Relaxed crystal structures

ErMg2 (P63/mmc), relaxed in PBE:
{"group": "P6_3/mmc", "cell": {"a": 6.017, "c": 9.768}, "sites": [["Er", "4f", "1/3", "2/3", 0.0644], ["Mg", "2a", 0, 0, 0], ["Mg", "6h", 0.829, 0.658, 0.25]]}

ErMg (Pm-3m), relaxed in PBE:
{"group": "Pm-3m", "cell": {"a": 3.764}, "sites": [["Er", "1a", 0, 0, 0], ["Mg", "1b", 0.5, 0.5, 0.5]]}

ErMg3 (Fm-3m), relaxed in PBE:
{"group": "Fm-3m", "cell": {"a": 7.294}, "sites": [["Er", "4a", 0, 0, 0], ["Mg", "4b", 0.5, 0.5, 0.5], ["Mg", "8c", 0.25, 0.25, 0.25]]}

ErMgSn (I4/mmm), relaxed in PBE:
{"group": "I4/mmm", "cell": {"a": 4.373, "c": 15.827}, "sites": [["Er", "4e", 0, 0, 0.3332], ["Mg", "4c", 0, 0.5, 0], ["Sn", "4e", 0, 0, 0.1372]]}

Ca2Er2Mg3 (I4/mmm), relaxed in PBE:
{"group": "I4/mmm", "cell": {"a": 3.815, "c": 28.963}, "sites": [["Mg", "2a", 0, 0, 0], ["Er", "4e", 0, 0, 0.4371], ["Mg", "4e", 0, 0, 0.1274], ["Ca", "4e", 0, 0, 0.3001]]}

Er5Mg3 (Im-3m), no spin, relaxed in PBE:
{"group": "Im-3m", "cell": {"a": 7.621}, "sites": [["Er", "2a", 0, 0, 0], ["Mg", "6b", 0, 0.5, 0.5], ["Er", "8c", 0.25, 0.25, 0.25]]}

Er4Mg3In (Im-3m), no spin, relaxed in PBE:
{"group": "Im-3m", "cell": {"a": 7.499}, "sites": [["In", "2a", 0, 0, 0], ["Mg", "6b", 0, 0.5, 0.5], ["Er", "8c", 0.25, 0.25, 0.25]]}

ErMg2 (I4/mmm), relaxed in PBE:
{"group": "I4/mmm", "cell": {"a": 3.377, "c": 13.441}, "sites": [["Er", "2a", 0, 0, 0], ["Mg", "4e", 0, 0, 0.3267]]}

Er2Mg3 (I4/mmm), no spin, relaxed in PBE:
{"group": "I4/mmm", "cell": {"a": 3.758, "c": 18.412}, "sites": [["Mg", "2a", 0, 0, 0], ["Er", "4e", 0, 0, 0.4023], ["Mg", "4e", 0, 0, 0.206]]}

Er3Mg2 (I4/mmm), no spin, relaxed in PBE:
{"group": "I4/mmm", "cell": {"a": 3.68, "c": 20.373}, "sites": [["Er", "2a", 0, 0, 0], ["Er", "4e", 0, 0, 0.1921], ["Mg", "4e", 0, 0, 0.4048]]}

Er2Yb2Mg3 (I4/mmm), relaxed in PBE:
{"group": "I4/mmm", "cell": {"a": 3.788, "c": 28.005}, "sites": [["Mg", "2a", 0, 0, 0], ["Er", "4e", 0, 0, 0.4343], ["Mg", "4e", 0, 0, 0.1321], ["Yb", "4e", 0, 0, 0.2965]]}

YbMg (Pm-3m), no spin, relaxed in PBE:
{"group": "Pm-3m", "cell": {"a": 3.873}, "sites": [["Yb", "1a", 0, 0, 0], ["Mg", "1b", 0.5, 0.5, 0.5]]}

Er2Yb3Mg4 (I4mm), relaxed in PBE:
{"group": "I4mm", "cell": {"a": 3.817, "c": 35.579}, "sites": [["Yb", "2a", 0, 0, 0], ["Mg", "2a", 0, 0, 0.5555], ["Er", "2a", 0, 0, 0.1072], ["Mg", "2a", 0, 0, 0.6585], ["Er", "2a", 0, 0, 0.2096], ["Mg", "2a", 0, 0, 0.7612], ["Yb", "2a", 0, 0, 0.3169], ["Mg", "2a", 0, 0, 0.8724], ["Yb", "2a", 0, 0, 0.4277]]}
